Relaxed structures: amorphous Co68Fe18B9Sc5

A learned potential made each cell by melting and quenching, and DFT then relaxed it at 0 K.

A cell of the glass, with its volume free (9 B, 68 Co, 18 Fe and 5 Sc atoms), relaxed in r2SCAN:
100
Lattice="10.3678 0 0 0 10.3678 0 0 0 10.3678" pbc="T T T"
Co 9.307 8.631 0.038
Co 2.904 3.827 0.196
B 10.116 1.988 0.304
Co 9.317 6.181 0.253
Co 8.452 0.846 0.644
Co 4.862 7.926 0.622
Fe 5.988 0.467 0.719
Co 8.91 3.576 0.801
Co 5.024 3.028 0.943
Co 0.806 0.37 1.04
Co 3.038 1.515 0.959
B 5.931 6.373 0.993
B 3.069 7.254 0.966
Co 1.131 7.763 1.004
Co 6.83 4.642 1.059
Co 1.065 3.054 1.45
Co 7.29 8.779 1.38
Co 4.205 5.46 1.507
Co 3.052 9.561 1.451
Co 1.922 5.521 1.753
Co 7.124 2.473 2.038
Fe 10.004 5.076 2.275
Co 7.665 6.447 2.253
Co 9.652 7.57 2.332
Fe 9.387 9.877 2.49
Co 4.807 1.282 2.613
Co 9.633 1.953 2.588
Co 3.292 3.318 2.592
Fe 5.212 9.178 2.643
Fe 7.271 0.409 2.934
Co 5.462 6.837 2.879
Co 1.264 9.17 3.009
Fe 1.87 1.321 3.123
Co 5.491 3.957 3.131
Fe 3.121 7.543 3.085
Fe 7.945 4.284 3.389
Fe 1.389 4.028 3.652
Fe 7.415 8.423 3.835
Co 1.048 6.581 3.856
B 6.192 2.098 3.981
Co 3.497 10.003 4.006
Co 3.659 5.335 4.091
B 0.196 0.185 4.224
Co 8.913 6.388 4.278
Co 8.158 2.201 4.404
Co 9.787 8.587 4.481
Co 6.545 5.93 4.626
Co 5.852 10.346 4.663
Fe 4.245 1.915 4.789
Co 0.152 2.143 4.889
Co 10.027 4.48 5.042
B 2.685 6.736 5.277
Sc 4.946 7.827 5.293
Co 2.022 8.604 5.259
Co 8.631 0.132 5.433
Co 1.895 0.599 5.437
Fe 6.153 3.802 5.424
Co 2.427 3.049 5.514
B 0.248 9.774 5.891
Co 1.724 5.159 6.009
Co 7.762 7.612 6.063
Co 6.512 1.545 6.153
Co 8.167 5.143 6.223
Sc 0.142 7.103 6.395
Co 8.827 2.845 6.507
Fe 4.228 5.337 6.486
Co 6.844 9.542 6.779
Sc 4.047 10.23 6.895
Co 0.088 1.071 7.135
Fe 4.59 2.792 7.104
Co 0.742 3.324 7.259
Co 6.396 5.888 7.309
Co 2.698 7.17 7.331
Co 2.449 1.677 7.421
Co 9.253 9.211 7.517
Fe 1.421 9.323 7.594
Co 6.854 3.35 7.714
Co 8.13 0.997 7.869
Co 9.81 5.068 7.853
B 1.457 5.633 8.026
Co 2.824 4.088 8.091
Co 8.444 7.083 8.243
Co 5.903 0.883 8.432
Sc 5.335 7.909 8.403
Co 9.312 2.765 8.899
Co 0.497 7.24 9.004
Co 7.926 4.816 9.183
Co 10.013 0.32 9.279
Fe 4.08 2.075 9.314
Sc 5.11 4.88 9.331
Co 2.243 0.264 9.376
Co 1.358 2.351 9.441
Co 7.405 9.58 9.367
Co 2.778 8.342 9.512
Co 4.414 10.024 9.731
Co 2.585 6.03 9.761
B 0.896 9.129 9.802
Fe 6.918 2.518 9.899
Fe 0.592 4.634 9.923
Co 7.198 7.035 10.086

A cell of the glass, with its volume free (9 B, 68 Co, 18 Fe and 5 Sc atoms), relaxed in r2SCAN:
100
Lattice="10.3805 0 0 0 10.3805 0 0 0 10.3805" pbc="T T T"
Sc 1.03 10.096 0.017
Co 5.36 1.553 0.225
Co 0.261 5.301 0.248
Co 2.667 4.362 0.339
Fe 4.772 7.849 0.408
B 0.506 7.454 0.668
Co 2.978 2.031 0.81
Co 3.825 10.201 0.925
Co 0.561 2.732 1.046
Fe 8.658 3.635 1.102
Co 8.391 9.474 1.066
Co 7.598 1.391 1.267
B 6.441 2.975 1.343
Co 6.839 7.224 1.331
Co 2.443 8.408 1.421
Co 6.619 4.928 1.555
Co 4.466 3.552 1.723
Co 9.175 6.496 1.682
Co 6.068 9.774 1.684
Co 9.793 0.693 1.875
Co 4.259 5.965 2.114
Co 0.146 8.713 2.274
Sc 1.574 6.292 2.537
Co 5.457 1.581 2.615
Co 2.061 3.715 2.572
Sc 1.95 0.947 2.733
Co 10.049 4.363 2.804
Fe 4.299 8.362 2.806
Co 7.632 2.987 3.27
Co 7.667 0.469 3.391
Co 7.819 5.355 3.441
Co 9.886 2.183 3.474
Sc 8.094 8.274 3.475
B 9.607 6.197 3.632
Co 5.577 4.037 3.667
Co 4.258 0.09 3.806
Fe 2.033 8.91 3.809
Fe 10.193 10.207 4.148
Co 3.433 4.798 4.185
Co 3.682 2.395 4.34
Sc 5.657 6.753 4.415
Fe 1.387 3.006 4.748
Co 0.666 5.251 4.794
Fe 0.137 7.685 4.752
Fe 6.051 1.911 4.902
Co 6.189 9.668 4.923
Co 2.507 6.849 5.012
Co 9.121 3.84 5.129
Co 2.218 0.526 5.326
Co 8.291 1.467 5.354
Co 8.548 6.473 5.434
Co 3.718 8.783 5.418
Co 6.811 4.6 5.568
Co 0.085 1.459 5.915
B 7.219 8.17 5.996
Fe 8.779 9.538 6.066
Co 4.483 0.694 6.211
Co 4.726 3.481 6.154
Co 0.812 9.24 6.266
Co 2.454 4.782 6.381
Co 4.444 5.853 6.465
Co 0.47 6.28 6.794
Fe 2.698 2.295 6.917
B 9.095 2.903 6.928
Co 6.621 0.414 6.994
Co 7.126 2.795 7
Co 0.511 3.678 6.972
Co 6.63 6.579 7.002
Co 5.226 8.521 7.062
Fe 2.504 7.442 7.287
Co 8.499 4.859 7.35
Co 2.925 9.946 7.418
Co 8.909 7.241 7.651
Co 0.916 0.836 7.923
Fe 8.743 1.111 7.865
Fe 6.027 4.608 8.134
Co 7.376 8.908 8.086
Fe 5.269 2.063 8.228
B 1.306 9.03 8.197
Co 3.693 4.04 8.375
Co 9.713 9.427 8.41
Co 1.599 5.136 8.616
Co 4.327 6.696 8.568
B 9.884 5.69 8.715
Co 3.315 1.091 9.102
Co 9.695 3.56 9.084
Co 0.679 7.392 9.076
Fe 5.169 9.811 9.129
Fe 1.523 2.746 9.269
Fe 6.54 7.001 9.26
Co 3.036 8.682 9.347
Co 7.279 0.349 9.59
Co 7.236 2.951 9.592
Co 8.021 5.321 9.8
B 4.333 3.168 10.026
Co 9.441 1.439 10.066
Fe 8.902 7.711 10.05
Co 5.004 5.219 10.258
Co 2.619 6.573 10.319
B 6.838 8.792 10.263

A cell of the glass, with its volume free (9 B, 68 Co, 18 Fe and 5 Sc atoms), relaxed in r2SCAN:
100
Lattice="10.3606 0 0 0 10.3606 0 0 0 10.3606" pbc="T T T"
Fe 9.303 7.837 0.107
Co 9.045 4.119 0.208
Co 5.459 4.511 0.228
B 0.301 2.723 0.302
B 0.984 6.859 0.299
Co 7.09 2.794 0.405
Sc 2.765 2.588 0.513
Co 3.311 5.457 0.742
Co 0.361 0.708 0.767
Co 1.066 4.617 0.856
Co 4.318 0.509 1.001
Co 5.27 6.844 1.113
Co 5.9 9.191 1.202
Fe 8.564 9.905 1.231
Co 0.781 8.763 1.278
Fe 9.632 6.059 1.589
Co 9.02 2.024 1.719
Co 5.189 2.466 1.716
Co 7.533 7.366 1.676
Co 7.218 5.045 1.772
Co 3.529 8.703 1.913
Co 6.712 0.861 2
B 9.089 4.082 2.225
Co 1.641 6.673 2.244
Co 2.274 0.25 2.37
Co 1.007 2.529 2.393
Co 4.9 4.532 2.536
B 7.349 9.025 2.671
Co 2.615 4.441 2.845
Co 7.338 3.093 2.965
B 6.125 6.385 3.029
Fe 9.449 8.26 2.983
Co 0.078 0.264 3.086
Co 3.898 6.595 3.121
Co 3.366 2.201 3.254
Co 5.562 8.321 3.288
Co 0.435 4.877 3.386
Fe 4.674 0.201 3.687
Co 1.488 8.519 3.653
Co 9.56 2.933 3.842
Fe 8.579 5.351 3.912
Sc 7.901 0.448 4.102
Co 5.549 2.453 4.2
Fe 6.339 4.84 4.305
Co 7.534 7.494 4.256
Co 3.583 8.568 4.636
Co 1.68 3.164 4.651
Co 2.044 0.225 4.922
Co 4.043 4.238 4.909
Sc 2.218 6.16 5.11
Co 9.994 6.922 5.076
Co 10.045 9.312 5.121
Co 10.158 1.371 5.231
Fe 5.179 6.724 5.199
Fe 5.825 9.059 5.618
Fe 3.612 1.836 5.726
Sc 7.7 3.194 5.824
Co 6.013 0.976 5.889
Co 10.297 4.206 5.944
B 3.866 10.05 5.994
Co 7.938 5.809 6.216
B 5.961 5.068 6.314
Co 1.693 8.437 6.273
Fe 8.158 8.39 6.282
Co 8.317 0.431 6.51
Co 1.429 1.989 6.69
Fe 2.39 4.122 6.878
Co 5.088 3.178 6.979
B 10.166 8.173 7
Co 4.227 5.649 7.121
Co 0.41 10.251 7.08
Co 0.301 6.103 7.199
Co 3.999 8.121 7.18
Fe 9.613 2.196 7.479
Co 6.273 7.072 7.522
Co 4.873 0.589 7.74
Co 6.651 9.467 7.797
Co 2.653 10.166 7.77
Co 8.84 4.431 8.08
Fe 7.109 1.845 8.157
Co 3.103 2.215 8.212
Co 8.716 7.144 8.174
Fe 6.455 4.552 8.329
Co 2.222 6.049 8.627
Co 0.85 3.694 8.782
Co 0.939 8.138 8.802
Sc 9.093 9.891 8.872
Co 0.982 1.272 8.99
Fe 3.79 4.301 8.966
Co 4.789 6.549 9.245
B 3.798 0.712 9.421
Co 5.148 2.337 9.506
Co 10.183 5.825 9.463
Fe 4.617 9.034 9.511
Co 9.004 1.999 9.671
Co 6.928 8.191 9.746
Co 6.571 0.415 9.929
Co 7.526 5.926 9.921
Fe 2.249 9.944 10.198
Co 2.844 7.609 10.335

A cell of the glass, with its volume free (9 B, 68 Co, 18 Fe and 5 Sc atoms), relaxed in r2SCAN:
100
Lattice="10.3552 0 0 0 10.3552 0 0 0 10.3552" pbc="T T T"
Co 0.105 6.808 0.271
Co 6.904 9.766 0.432
Co 8.58 5.415 0.473
Co 2.564 10.052 0.666
Co 6.599 4.402 0.776
Co 4.679 6.347 0.795
B 9.036 1.241 0.936
Co 2.134 5.874 0.975
Co 3.687 4.17 1.234
Fe 9.167 9.345 1.291
Co 7.012 6.811 1.455
Co 4.516 0.234 1.621
Co 5.325 2.51 1.607
Co 0.706 0.279 1.815
Co 0.176 2.545 1.815
Co 1.083 8.272 1.823
Co 10.215 4.819 1.869
Co 5.573 8.574 1.855
Fe 3.362 8.026 2.021
Co 2.652 2.028 2.102
Fe 7.991 2.903 2.051
Co 9.324 7.078 2.358
Co 6.732 0.745 2.673
Co 5.648 5.071 2.74
B 1.156 6.306 2.714
Co 7.647 8.632 2.919
Co 9.102 0.905 2.959
Co 1.721 4.043 2.962
Co 3.433 5.976 3.078
Fe 7.967 5.286 3.152
Co 3.999 3.71 3.57
Sc 2.584 10.095 3.598
Fe 4.63 1.497 3.705
Co 6.466 3.119 3.831
Co 0.782 1.758 3.891
Fe 5.874 7.056 3.928
Fe 5.311 9.537 3.948
Co 9.241 3.337 4.016
Co 10.182 5.648 4.187
Co 1.808 7.51 4.231
Sc 10.177 9.169 4.178
B 7.844 1.709 4.297
Co 7.877 9.97 4.729
Fe 1.998 5.255 4.924
Fe 8.162 7.271 4.921
Co 2.771 2.353 4.956
Co 3.936 7.901 5.035
Co 6.829 5.039 5.231
Co 4.492 5.382 5.213
Co 6.217 1.035 5.475
Co 9.48 1.179 5.511
Co 0.654 3.408 5.681
Co 3.897 0.187 5.846
Fe 5.057 2.988 5.793
Co 7.721 2.94 6.034
Fe 0.099 7.144 6.046
Co 6.284 8.909 6.036
Co 1.401 0.949 6.141
Fe 9.121 4.946 6.2
Co 1.951 8.945 6.153
B 8.679 8.858 6.328
Co 3.02 4.026 6.626
Co 5.831 6.759 6.683
Sc 2.706 6.595 7.147
Co 7.824 0.207 7.17
Co 10.311 9.861 7.229
B 7.322 5.286 7.257
Fe 4.295 8.564 7.348
Co 8.266 7.13 7.375
Co 0.9 4.828 7.533
Co 5.299 4.643 7.552
Co 5.322 0.191 7.66
Fe 6.454 2.187 7.887
Co 4.033 2.331 7.866
Sc 9.534 2.405 7.892
Co 1.736 2.593 8.048
B 8.788 8.937 8.173
Co 0.321 7.613 8.318
Sc 2.53 10.314 8.441
Co 6.625 8.659 8.479
Co 9.421 5.516 8.687
Co 7.536 3.967 8.775
Co 4.668 6.817 8.911
B 6.881 0.361 8.993
Co 3.145 4.868 9.18
B 1.329 5.985 9.214
Fe 6.829 6.134 9.192
Co 8.894 0.269 9.497
Co 5.149 3.533 9.63
Co 4.992 1.076 9.823
Fe 2.511 7.702 9.879
Co 8.459 7.824 9.885
Co 4.571 9.051 9.88
Co 0.431 9.297 9.888
Fe 0.749 1.393 10.049
Fe 1.014 3.99 10.071
Co 3.052 2.307 10.164
Co 9.142 3.181 10.337
B 6.157 7.828 10.279
Co 7.152 1.907 10.354
